Relaxed structures from a DFT study of these cases:
- MoCl5 adsorbed on a full inhibitor layer of acetic acid (bound by AcOH → C2H3O* + O* + ½ H2; 3.9 per nm²), less one molecule per cell, on bare Mo(110)
- the reaction MoCl5 → MoCl4* + Cl* at a full inhibitor layer of acetic acid (bound by AcOH → C2H3O* + O* + ½ H2; 3.9 per nm²), less one molecule per cell, on bare Mo(110)
- the reaction MoCl5 → MoCl4* + Cl* at a full inhibitor layer of acetic acid (bound by AcOH → C2H3O* + O* + ½ H2; 3.9 per nm²) on bare Mo(110)
- MoCl5 adsorbed on a full inhibitor layer of acetic acid (bound by AcOH → C2H3O* + O* + ½ H2; 3.9 per nm²) on bare Mo(110)

They can include metastable forms and reference structures, such as a clean host or a free molecule. Learned potentials proposed many of the starting structures, and made any amorphous part.

A slab (C12Cl5H18Mo89O12, net moment 2.5 μB), relaxed in r2SCAN+rVV10 with the first 44 atoms held:
136
Lattice="12.9631 0 0 -6.1003 11.8623 0 0 0 27.5" pbc="T T F"
Mo 6.482 0 6
Mo 9.15 0.539 6
Mo 11.819 1.078 6
Mo 1.525 1.618 6
Mo 4.194 2.157 6
Mo 6.863 2.696 6
Mo 9.532 3.235 6
Mo -0.762 3.774 6
Mo 1.906 4.314 6
Mo 4.575 4.853 6
Mo 7.244 5.392 6
Mo -3.05 5.931 6
Mo -0.381 6.47 6
Mo 2.288 7.01 6
Mo 4.957 7.549 6
Mo 7.625 8.088 6
Mo -2.669 8.627 6
Mo 0 9.166 6
Mo 2.669 9.706 6
Mo 5.338 10.245 6
Mo -4.957 10.784 6
Mo -2.288 11.323 6
Mo 0 0 8.223
Mo 2.669 0.539 8.223
Mo 5.338 1.078 8.223
Mo 8.007 1.618 8.223
Mo 10.676 2.157 8.223
Mo 0.381 2.696 8.223
Mo 3.05 3.235 8.223
Mo 5.719 3.774 8.223
Mo 8.388 4.314 8.223
Mo -1.906 4.853 8.223
Mo 0.763 5.392 8.223
Mo 3.431 5.931 8.223
Mo 6.1 6.47 8.223
Mo 8.769 7.01 8.223
Mo -1.525 7.549 8.223
Mo 1.144 8.088 8.223
Mo 3.813 8.627 8.223
Mo 6.482 9.166 8.223
Mo -3.813 9.706 8.223
Mo -1.144 10.245 8.223
Mo 1.525 10.784 8.223
Mo 4.194 11.323 8.223
Mo 4.2 2.157 10.447
Mo 6.863 2.713 10.437
Mo 9.905 5.936 10.434
Mo 2.32 7.014 10.415
Mo 0.013 9.172 10.381
Mo 5.317 10.253 10.44
Mo -4.943 10.782 10.447
Mo 0.402 11.838 10.398
Mo 9.153 0.559 10.469
Mo 11.829 1.076 10.464
Mo 1.549 1.646 10.458
Mo 9.519 3.252 10.496
Mo -0.759 3.769 10.451
Mo 1.914 4.321 10.477
Mo 4.596 4.858 10.479
Mo 7.255 5.412 10.463
Mo -0.383 6.483 10.457
Mo 4.961 7.543 10.509
Mo 7.626 8.098 10.462
Mo -2.654 8.645 10.516
Mo 2.69 9.713 10.454
Mo -2.295 11.331 10.484
Mo 0.764 5.476 12.529
Mo 0.014 0.152 12.552
Mo 5.395 1.096 12.592
Mo 5.717 3.768 12.605
Mo 1.177 8.143 12.588
Mo 3.896 8.601 12.645
Mo 6.519 9.253 12.632
Mo 1.491 10.747 12.607
Mo 2.65 0.599 12.66
Mo 7.972 1.563 12.672
Mo 10.68 2.19 12.674
Mo 0.26 2.802 12.71
Mo 3.113 3.281 12.748
Mo 8.458 4.262 12.663
Mo -1.819 4.936 12.66
Mo 3.403 5.907 12.735
Mo 8.805 7.041 12.692
Mo -1.536 7.596 12.654
Mo -1.133 10.288 12.74
Mo 4.217 11.296 12.736
Mo 6.108 6.447 12.768
Mo -3.878 9.786 12.769
O 8.703 0.033 13.834
O 1.771 6.676 13.786
O 9.115 2.737 13.86
O -0.255 4.387 13.879
O 4.937 9.78 13.861
O 4.527 7.058 14.025
O 9.491 5.525 14.114
O 7.356 7.696 14.11
O -0.279 8.659 14.132
O 11.517 0.566 14.17
C -0.536 1.586 14.247
C -2.434 6.457 14.236
C 0.61 9.717 14.248
O 3.107 1.836 14.298
C 4.47 1.803 14.294
C 7.857 9.003 14.311
O -3.515 11.21 14.338
C -2.373 10.527 14.454
Cl 6.465 4.755 14.797
Cl 3.016 4.553 14.932
H 6.15 1.818 15.64
C 7.486 9.56 15.646
C -0.114 1.884 15.65
C 5.064 1.901 15.662
H 0.705 2.603 15.679
C -2.002 6.54 15.667
C 0.995 10.053 15.656
H 2.047 10.331 15.7
H -5.19 10.607 15.702
H -1.086 7.116 15.775
H 6.41 9.468 15.808
C -2.169 10.065 15.865
H -1.825 5.527 16.042
Mo 4.632 6.194 16.038
H -1.409 9.303 15.961
H 0.418 10.912 16.009
H 0.199 0.963 16.15
H -0.964 2.299 16.201
H 4.781 2.826 16.173
H 4.651 1.082 16.26
H -2.797 6.987 16.272
H 0.829 9.206 16.322
H -3.109 9.697 16.273
H 7.968 9.008 16.456
H -1.879 10.927 16.476
Cl 3.058 7.734 16.69
Cl 6.397 7.08 17.198
Cl 4.279 4.713 17.803

A slab (C12Cl5H18Mo89O12, net moment 2.5 μB), relaxed in r2SCAN+rVV10 with the first 44 atoms held:
136
Lattice="12.9631 0 0 -6.1003 11.8623 0 0 0 27.5" pbc="T T F"
Mo 6.482 0 6
Mo 9.15 0.539 6
Mo 11.819 1.078 6
Mo 1.525 1.618 6
Mo 4.194 2.157 6
Mo 6.863 2.696 6
Mo 9.532 3.235 6
Mo -0.762 3.774 6
Mo 1.906 4.314 6
Mo 4.575 4.853 6
Mo 7.244 5.392 6
Mo -3.05 5.931 6
Mo -0.381 6.47 6
Mo 2.288 7.01 6
Mo 4.957 7.549 6
Mo 7.625 8.088 6
Mo -2.669 8.627 6
Mo 0 9.166 6
Mo 2.669 9.706 6
Mo 5.338 10.245 6
Mo -4.957 10.784 6
Mo -2.288 11.323 6
Mo 0 0 8.223
Mo 2.669 0.539 8.223
Mo 5.338 1.078 8.223
Mo 8.007 1.618 8.223
Mo 10.676 2.157 8.223
Mo 0.381 2.696 8.223
Mo 3.05 3.235 8.223
Mo 5.719 3.774 8.223
Mo 8.388 4.314 8.223
Mo -1.906 4.853 8.223
Mo 0.763 5.392 8.223
Mo 3.431 5.931 8.223
Mo 6.1 6.47 8.223
Mo 8.769 7.01 8.223
Mo -1.525 7.549 8.223
Mo 1.144 8.088 8.223
Mo 3.813 8.627 8.223
Mo 6.482 9.166 8.223
Mo -3.813 9.706 8.223
Mo -1.144 10.245 8.223
Mo 1.525 10.784 8.223
Mo 4.194 11.323 8.223
Mo 1.523 1.616 10.425
Mo 1.874 4.326 10.405
Mo 4.601 4.856 10.434
Mo 9.911 5.927 10.445
Mo 2.322 7.005 10.414
Mo 0.02 9.172 10.393
Mo 2.686 9.717 10.442
Mo 5.333 10.253 10.431
Mo -4.934 10.78 10.442
Mo 6.477 0.013 10.49
Mo 9.149 0.563 10.471
Mo 11.828 1.067 10.466
Mo 4.197 2.193 10.452
Mo 6.866 2.71 10.513
Mo 9.52 3.227 10.5
Mo -0.77 3.757 10.467
Mo 7.268 5.405 10.472
Mo -0.387 6.486 10.454
Mo 4.988 7.547 10.495
Mo 7.645 8.102 10.454
Mo -2.647 8.66 10.518
Mo -2.28 11.356 10.512
Mo 0.023 0.145 12.544
Mo 3.03 3.266 12.515
Mo 0.793 5.437 12.533
Mo 2.684 0.598 12.603
Mo 3.394 5.935 12.629
Mo -1.501 7.592 12.643
Mo 1.217 8.087 12.603
Mo 3.899 8.628 12.614
Mo 6.569 9.275 12.647
Mo 1.507 10.723 12.607
Mo 10.698 2.184 12.711
Mo 0.286 2.819 12.723
Mo 5.735 3.806 12.705
Mo -1.831 4.948 12.664
Mo 6.067 6.467 12.675
Mo 8.822 7.072 12.675
Mo 4.24 11.276 12.712
Mo 5.395 1.073 12.798
Mo 7.966 1.583 12.755
Mo 8.508 4.281 12.757
Mo -3.869 9.81 12.804
Mo -1.137 10.286 12.774
O 1.85 6.551 13.827
O 4.503 7.09 13.824
O 4.974 9.772 13.848
O 2.681 11.829 13.796
O -0.268 4.382 13.881
O 3.752 1.851 14.035
O 9.147 2.686 14.045
O 11.52 0.592 14.117
O 9.589 5.575 14.139
O 7.319 7.633 14.062
O -0.276 8.661 14.132
C -0.484 1.568 14.25
C 4.351 3.14 14.191
C -2.455 6.607 14.247
C 0.751 9.593 14.239
C 7.92 8.885 14.333
O -3.543 11.305 14.344
C -2.336 10.731 14.468
Cl 6.982 4.557 14.814
Cl 6.502 1.141 15.077
C 4.116 3.647 15.578
H 4.289 4.722 15.636
C 1.335 9.678 15.616
H 2.355 10.059 15.568
C -0.038 1.766 15.658
H 0.779 2.487 15.707
C -2.159 6.911 15.679
H -1.746 7.907 15.79
C 7.673 9.257 15.759
H 3.083 3.44 15.876
H -5.02 10.294 15.941
C -1.989 10.532 15.909
Mo 8.428 2.58 16.042
H 6.613 9.114 15.991
H 0.295 0.813 16.082
H -1.431 6.186 16.054
H 1.333 8.686 16.077
H -1.15 9.866 16.06
H -0.874 2.14 16.258
H 4.783 3.154 16.294
H -3.063 6.794 16.28
H 0.784 10.372 16.255
H -1.731 11.512 16.33
H 8.248 8.612 16.432
H -2.856 10.161 16.458
Cl 9.51 0.693 16.749
Cl 10.149 3.937 16.787
Cl 7.049 2.976 17.849

A slab (C12Cl5H18Mo89O12, net moment 2.5 μB), relaxed in r2SCAN+rVV10 with the first 44 atoms held:
136
Lattice="12.9631 0 0 -6.1003 11.8623 0 0 0 27.5" pbc="T T F"
Mo 6.482 0 6
Mo 9.15 0.539 6
Mo 11.819 1.078 6
Mo 1.525 1.618 6
Mo 4.194 2.157 6
Mo 6.863 2.696 6
Mo 9.532 3.235 6
Mo -0.762 3.774 6
Mo 1.906 4.314 6
Mo 4.575 4.853 6
Mo 7.244 5.392 6
Mo -3.05 5.931 6
Mo -0.381 6.47 6
Mo 2.288 7.01 6
Mo 4.957 7.549 6
Mo 7.625 8.088 6
Mo -2.669 8.627 6
Mo 0 9.166 6
Mo 2.669 9.706 6
Mo 5.338 10.245 6
Mo -4.957 10.784 6
Mo -2.288 11.323 6
Mo 0 0 8.223
Mo 2.669 0.539 8.223
Mo 5.338 1.078 8.223
Mo 8.007 1.618 8.223
Mo 10.676 2.157 8.223
Mo 0.381 2.696 8.223
Mo 3.05 3.235 8.223
Mo 5.719 3.774 8.223
Mo 8.388 4.314 8.223
Mo -1.906 4.853 8.223
Mo 0.763 5.392 8.223
Mo 3.431 5.931 8.223
Mo 6.1 6.47 8.223
Mo 8.769 7.01 8.223
Mo -1.525 7.549 8.223
Mo 1.144 8.088 8.223
Mo 3.813 8.627 8.223
Mo 6.482 9.166 8.223
Mo -3.813 9.706 8.223
Mo -1.144 10.245 8.223
Mo 1.525 10.784 8.223
Mo 4.194 11.323 8.223
Mo 4.2 2.158 10.447
Mo 6.863 2.714 10.439
Mo 9.904 5.936 10.435
Mo 2.321 7.015 10.415
Mo 0.013 9.172 10.38
Mo 5.317 10.254 10.44
Mo -4.942 10.783 10.447
Mo 0.401 11.837 10.397
Mo 9.153 0.558 10.468
Mo 11.829 1.075 10.464
Mo 1.549 1.646 10.457
Mo 9.519 3.252 10.497
Mo -0.759 3.768 10.452
Mo 1.913 4.321 10.477
Mo 4.596 4.858 10.479
Mo 7.255 5.412 10.462
Mo -0.383 6.483 10.456
Mo 4.962 7.544 10.509
Mo 7.626 8.099 10.463
Mo -2.653 8.646 10.516
Mo 2.691 9.714 10.454
Mo -2.295 11.331 10.484
Mo 0.763 5.477 12.528
Mo 0.015 0.152 12.551
Mo 5.395 1.098 12.592
Mo 5.718 3.769 12.607
Mo 1.177 8.144 12.586
Mo 3.896 8.602 12.644
Mo 6.524 9.25 12.635
Mo 1.493 10.747 12.606
Mo 2.652 0.6 12.658
Mo 7.973 1.563 12.674
Mo 10.679 2.189 12.674
Mo 0.258 2.803 12.709
Mo 3.111 3.281 12.747
Mo 8.452 4.262 12.664
Mo -1.818 4.935 12.662
Mo 3.404 5.906 12.734
Mo 8.807 7.041 12.693
Mo -1.538 7.599 12.653
Mo -1.131 10.29 12.739
Mo 4.219 11.293 12.739
Mo 6.108 6.448 12.767
Mo -3.875 9.787 12.771
O 8.704 0.032 13.836
O 1.772 6.677 13.784
O 9.116 2.74 13.86
O -0.253 4.387 13.88
O 4.941 9.777 13.861
O 4.528 7.057 14.023
O 9.487 5.529 14.114
O 7.352 7.7 14.11
O -0.276 8.66 14.132
O 11.52 0.562 14.172
C -0.536 1.584 14.246
C -2.426 6.449 14.234
C 0.608 9.721 14.249
O 3.11 1.837 14.296
C 4.473 1.806 14.296
C 7.869 9 14.315
O -3.512 11.216 14.339
C -2.368 10.537 14.454
Cl 6.461 4.762 14.804
Cl 3.007 4.55 14.932
C -0.111 1.882 15.649
H 6.147 1.808 15.651
C 5.061 1.905 15.666
H 0.705 2.604 15.678
C -1.981 6.521 15.662
C 7.505 9.554 15.652
C 0.997 10.061 15.655
H 2.07 10.237 15.714
H -5.177 10.601 15.708
H -1.044 7.065 15.761
H 6.43 9.457 15.82
H -1.504 9.222 15.939
C -2.147 10.089 15.867
H -1.836 5.505 16.04
Mo 4.614 6.189 16.045
H 0.503 10.985 15.967
H 0.207 0.961 16.147
H -0.962 2.292 16.203
H 4.789 2.837 16.169
H 4.631 1.098 16.27
H -2.755 6.998 16.273
H 0.737 9.258 16.344
H -3.101 9.888 16.35
H -1.674 10.904 16.424
H 7.995 9 16.457
Cl 3.009 7.7 16.681
Cl 6.353 7.116 17.215
Cl 4.285 4.699 17.805

A slab (C12H18Mo88O12), relaxed in r2SCAN+rVV10 with the first 44 atoms held:
130
Lattice="12.9631 0 0 -6.1003 11.8623 0 0 0 25" pbc="T T F"
Mo 6.482 0 6
Mo 9.15 0.539 6
Mo 11.819 1.078 6
Mo 1.525 1.618 6
Mo 4.194 2.157 6
Mo 6.863 2.696 6
Mo 9.532 3.235 6
Mo -0.762 3.774 6
Mo 1.906 4.314 6
Mo 4.575 4.853 6
Mo 7.244 5.392 6
Mo -3.05 5.931 6
Mo -0.381 6.47 6
Mo 2.288 7.01 6
Mo 4.957 7.549 6
Mo 7.625 8.088 6
Mo -2.669 8.627 6
Mo 0 9.166 6
Mo 2.669 9.706 6
Mo 5.338 10.245 6
Mo -4.957 10.784 6
Mo -2.288 11.323 6
Mo 0 0 8.223
Mo 2.669 0.539 8.223
Mo 5.338 1.078 8.223
Mo 8.007 1.618 8.223
Mo 10.676 2.157 8.223
Mo 0.381 2.696 8.223
Mo 3.05 3.235 8.223
Mo 5.719 3.774 8.223
Mo 8.388 4.314 8.223
Mo -1.906 4.853 8.223
Mo 0.763 5.392 8.223
Mo 3.431 5.931 8.223
Mo 6.1 6.47 8.223
Mo 8.769 7.01 8.223
Mo -1.525 7.549 8.223
Mo 1.144 8.088 8.223
Mo 3.813 8.627 8.223
Mo 6.482 9.166 8.223
Mo -3.813 9.706 8.223
Mo -1.144 10.245 8.223
Mo 1.525 10.784 8.223
Mo 4.194 11.323 8.223
Mo 1.887 4.325 10.422
Mo 4.601 4.849 10.427
Mo 9.895 5.931 10.441
Mo 2.321 7.002 10.425
Mo 0.023 9.154 10.385
Mo 0.38 11.835 10.434
Mo 9.144 0.561 10.479
Mo 11.828 1.079 10.47
Mo 1.535 1.629 10.451
Mo 4.186 2.166 10.463
Mo 6.856 2.707 10.453
Mo 9.515 3.25 10.51
Mo -0.767 3.762 10.454
Mo 7.263 5.416 10.458
Mo -0.387 6.479 10.463
Mo 4.984 7.556 10.501
Mo 7.628 8.11 10.466
Mo -2.648 8.65 10.509
Mo 2.689 9.715 10.453
Mo 5.33 10.266 10.463
Mo -4.916 10.798 10.471
Mo -2.289 11.341 10.501
Mo 0.015 0.142 12.566
Mo 3.075 3.288 12.578
Mo 5.74 3.815 12.607
Mo 0.784 5.429 12.55
Mo 3.384 5.918 12.645
Mo -1.535 7.586 12.633
Mo 1.205 8.085 12.613
Mo 3.882 8.65 12.629
Mo 1.475 10.723 12.629
Mo 5.384 1.106 12.66
Mo 7.957 1.564 12.697
Mo 10.677 2.197 12.687
Mo 0.273 2.804 12.711
Mo 8.425 4.244 12.676
Mo -1.83 4.936 12.669
Mo 6.046 6.447 12.671
Mo 8.824 7.087 12.731
Mo 6.579 9.276 12.693
Mo -3.916 9.819 12.746
Mo -1.096 10.278 12.746
Mo 2.686 0.643 12.757
Mo 4.213 11.294 12.755
O 8.699 0.01 13.847
O 1.84 6.561 13.844
O 4.501 7.089 13.815
O 9.111 2.734 13.884
O -0.265 4.367 13.899
O 4.97 9.782 13.877
C 4.588 2.463 14.121
O 9.446 5.494 14.139
O 7.156 7.639 14.103
O -0.368 8.621 14.136
O 11.507 0.591 14.174
C -0.499 1.57 14.249
C -2.453 6.411 14.226
C 0.64 9.576 14.248
O 3.234 2.146 14.306
C 8.142 8.618 14.296
C -2.039 11.263 14.325
O -3.414 11.14 14.366
H 5.976 3.936 14.962
C 5.175 3.233 15.277
C -0.032 1.813 15.65
C -1.994 6.519 15.649
H 5.625 0.071 15.665
H 0.8 2.517 15.668
C 1.152 9.663 15.655
C -1.531 11.67 15.679
H 4.404 3.82 15.785
H -1.281 7.329 15.777
C 8.368 8.835 15.762
H 1.873 10.475 15.75
H -1.503 5.579 15.925
H 1.649 8.719 15.904
H 5.665 2.559 15.987
H -3.609 9.251 15.955
H 3.979 0.64 16.071
H 0.291 0.868 16.1
H 7.621 9.537 16.145
H -0.856 2.22 16.245
H -2.846 6.664 16.315
H 8.248 7.892 16.3
H 0.338 9.81 16.368
H -1.672 10.824 16.364

A slab (C12Cl5H18Mo89O12, net moment 2.2 μB), relaxed in r2SCAN+rVV10 with the first 44 atoms held:
136
Lattice="12.9631 0 0 -6.1003 11.8623 0 0 0 27.5" pbc="T T F"
Mo 6.482 0 6
Mo 9.15 0.539 6
Mo 11.819 1.078 6
Mo 1.525 1.618 6
Mo 4.194 2.157 6
Mo 6.863 2.696 6
Mo 9.532 3.235 6
Mo -0.762 3.774 6
Mo 1.906 4.314 6
Mo 4.575 4.853 6
Mo 7.244 5.392 6
Mo -3.05 5.931 6
Mo -0.381 6.47 6
Mo 2.288 7.01 6
Mo 4.957 7.549 6
Mo 7.625 8.088 6
Mo -2.669 8.627 6
Mo 0 9.166 6
Mo 2.669 9.706 6
Mo 5.338 10.245 6
Mo -4.957 10.784 6
Mo -2.288 11.323 6
Mo 0 0 8.223
Mo 2.669 0.539 8.223
Mo 5.338 1.078 8.223
Mo 8.007 1.618 8.223
Mo 10.676 2.157 8.223
Mo 0.381 2.696 8.223
Mo 3.05 3.235 8.223
Mo 5.719 3.774 8.223
Mo 8.388 4.314 8.223
Mo -1.906 4.853 8.223
Mo 0.763 5.392 8.223
Mo 3.431 5.931 8.223
Mo 6.1 6.47 8.223
Mo 8.769 7.01 8.223
Mo -1.525 7.549 8.223
Mo 1.144 8.088 8.223
Mo 3.813 8.627 8.223
Mo 6.482 9.166 8.223
Mo -3.813 9.706 8.223
Mo -1.144 10.245 8.223
Mo 1.525 10.784 8.223
Mo 4.194 11.323 8.223
Mo 4.214 2.161 10.427
Mo 9.907 5.935 10.443
Mo 2.321 7.017 10.423
Mo 0.013 9.163 10.4
Mo 5.317 10.263 10.434
Mo -4.955 10.785 10.45
Mo 0.377 11.837 10.419
Mo 9.149 0.566 10.473
Mo 11.836 1.079 10.479
Mo 1.55 1.647 10.467
Mo 6.879 2.722 10.45
Mo 9.533 3.251 10.475
Mo -0.748 3.776 10.469
Mo 1.91 4.319 10.472
Mo 4.597 4.847 10.462
Mo 7.26 5.415 10.486
Mo -0.369 6.49 10.469
Mo 4.964 7.559 10.471
Mo 7.63 8.105 10.458
Mo -2.657 8.65 10.52
Mo 2.677 9.72 10.456
Mo -2.313 11.322 10.476
Mo 5.405 1.067 12.55
Mo 0.009 0.162 12.558
Mo 2.7 0.596 12.592
Mo 0.793 5.471 12.55
Mo 3.429 5.937 12.605
Mo 1.194 8.146 12.649
Mo 3.902 8.634 12.607
Mo 6.539 9.243 12.645
Mo 1.473 10.754 12.62
Mo 8.009 1.57 12.658
Mo 10.684 2.239 12.686
Mo 0.293 2.814 12.747
Mo 5.683 3.76 12.654
Mo 8.5 4.265 12.727
Mo -1.833 4.975 12.658
Mo 6.078 6.51 12.745
Mo 8.84 7.077 12.691
Mo -1.508 7.606 12.673
Mo 4.191 11.283 12.724
Mo 3.052 3.318 12.779
Mo -3.903 9.824 12.806
Mo -1.169 10.285 12.759
O 8.704 0.032 13.83
O 4.969 9.8 13.831
O 9.118 2.71 13.906
O -0.282 4.4 13.872
O 1.875 6.623 13.933
O 3.842 1.691 14.023
O 4.415 7.045 13.968
O 11.458 0.621 14.095
O 9.574 5.539 14.132
O 7.362 7.675 14.086
C 5.029 2.436 14.196
O -0.291 8.667 14.168
C -0.568 1.617 14.262
C -2.422 6.534 14.267
C 0.562 9.764 14.266
O -3.58 11.302 14.33
C 7.851 8.977 14.353
Cl 6.785 4.855 14.54
C -2.438 10.6 14.456
Cl 2.591 4.044 15.122
C 5.485 2.319 15.621
Mo 3.08 6.517 15.64
C -0.268 1.855 15.706
H 6.565 2.426 15.705
C -2.051 6.664 15.709
C 7.46 9.373 15.74
C 0.869 10.19 15.665
H 1.864 10.625 15.708
H 0.468 2.645 15.838
H -1.195 7.316 15.852
H 6.383 9.22 15.874
C -2.241 10.185 15.883
H -5.259 10.416 15.931
H 5.19 1.338 16.007
H -1.485 9.424 16.011
H 0.166 10.962 15.981
H -1.793 5.674 16.096
H 0.101 0.933 16.167
H 11.771 2.141 16.219
H 5.011 3.084 16.244
H -2.907 7.038 16.281
Cl 3.547 8.688 16.31
H -3.184 9.831 16.296
H 0.82 9.349 16.36
H 7.966 8.742 16.481
H -1.957 11.069 16.466
Cl 4.805 5.739 16.961
Cl 1.261 6.373 17.053

A slab (C12Cl5H18Mo89O12, net moment 2.1 μB), relaxed in r2SCAN+rVV10 with the first 44 atoms held:
136
Lattice="12.9631 0 0 -6.1003 11.8623 0 0 0 27.5" pbc="T T F"
Mo 6.482 0 6
Mo 9.15 0.539 6
Mo 11.819 1.078 6
Mo 1.525 1.618 6
Mo 4.194 2.157 6
Mo 6.863 2.696 6
Mo 9.532 3.235 6
Mo -0.762 3.774 6
Mo 1.906 4.314 6
Mo 4.575 4.853 6
Mo 7.244 5.392 6
Mo -3.05 5.931 6
Mo -0.381 6.47 6
Mo 2.288 7.01 6
Mo 4.957 7.549 6
Mo 7.625 8.088 6
Mo -2.669 8.627 6
Mo 0 9.166 6
Mo 2.669 9.706 6
Mo 5.338 10.245 6
Mo -4.957 10.784 6
Mo -2.288 11.323 6
Mo 0 0 8.223
Mo 2.669 0.539 8.223
Mo 5.338 1.078 8.223
Mo 8.007 1.618 8.223
Mo 10.676 2.157 8.223
Mo 0.381 2.696 8.223
Mo 3.05 3.235 8.223
Mo 5.719 3.774 8.223
Mo 8.388 4.314 8.223
Mo -1.906 4.853 8.223
Mo 0.763 5.392 8.223
Mo 3.431 5.931 8.223
Mo 6.1 6.47 8.223
Mo 8.769 7.01 8.223
Mo -1.525 7.549 8.223
Mo 1.144 8.088 8.223
Mo 3.813 8.627 8.223
Mo 6.482 9.166 8.223
Mo -3.813 9.706 8.223
Mo -1.144 10.245 8.223
Mo 1.525 10.784 8.223
Mo 4.194 11.323 8.223
Mo 4.22 2.16 10.429
Mo 2.319 7.012 10.421
Mo 7.613 8.118 10.427
Mo 0.01 9.157 10.396
Mo 5.311 10.272 10.436
Mo -4.957 10.787 10.448
Mo 0.376 11.83 10.42
Mo 9.145 0.564 10.466
Mo 11.84 1.076 10.476
Mo 1.551 1.648 10.464
Mo 6.886 2.725 10.457
Mo 9.542 3.257 10.491
Mo -0.75 3.777 10.469
Mo 1.911 4.315 10.466
Mo 4.601 4.842 10.467
Mo 7.262 5.42 10.5
Mo 9.899 5.928 10.46
Mo -0.376 6.493 10.468
Mo 4.961 7.559 10.473
Mo -2.661 8.645 10.513
Mo 2.676 9.717 10.459
Mo -2.312 11.32 10.474
Mo 0.796 5.455 12.546
Mo 0.016 0.163 12.561
Mo 2.693 0.605 12.58
Mo 5.403 1.056 12.551
Mo 3.424 5.932 12.596
Mo -1.521 7.547 12.617
Mo 1.185 8.131 12.649
Mo 3.891 8.627 12.61
Mo 6.523 9.242 12.628
Mo 1.474 10.732 12.613
Mo 8.005 1.548 12.655
Mo 10.683 2.208 12.664
Mo 5.698 3.754 12.662
Mo -1.844 5.006 12.728
Mo 6.114 6.492 12.745
Mo 8.798 7.113 12.701
Mo 4.194 11.279 12.725
Mo 0.287 2.815 12.752
Mo 3.054 3.316 12.781
Mo 8.519 4.26 12.828
Mo -3.891 9.804 12.795
Mo -1.174 10.278 12.75
O 8.695 0.005 13.827
O 4.96 9.79 13.834
O 9.13 2.627 13.904
O -0.268 4.404 13.884
O 1.878 6.612 13.932
O 3.848 1.682 14.028
O 4.418 7.029 13.953
O 11.489 0.581 14.102
O 7.266 7.706 14.094
O -0.343 8.636 14.141
C 5.022 2.441 14.201
C 0.538 9.716 14.248
C -0.605 1.633 14.271
C -2.938 6.321 14.261
C 7.88 8.945 14.342
O -3.604 11.308 14.303
O 9.846 4.947 14.35
C -2.435 10.649 14.442
Cl 6.804 4.86 14.566
Cl 2.566 4.021 15.119
C 5.482 2.326 15.625
Mo 3.063 6.502 15.632
C -2.549 6.862 15.606
H -2.385 7.932 15.576
C 0.885 10.123 15.643
C -0.341 1.904 15.717
H 6.56 2.449 15.709
C 7.558 9.359 15.744
H 1.914 10.471 15.674
H 0.266 2.796 15.85
H 6.488 9.201 15.919
H -5.161 10.405 15.912
C -2.193 10.353 15.892
H 5.203 1.342 16.01
H -1.646 6.366 15.977
H 0.26 10.959 15.962
H -1.431 9.606 16.067
H 0.17 1.048 16.169
H 11.665 2.039 16.232
H 4.998 3.084 16.249
H -3.363 6.647 16.309
Cl 3.586 8.645 16.338
H 0.775 9.292 16.344
H -3.122 10.048 16.371
H -1.885 11.284 16.381
H 8.099 8.738 16.466
Cl 4.764 5.685 16.962
Cl 1.209 6.385 16.999
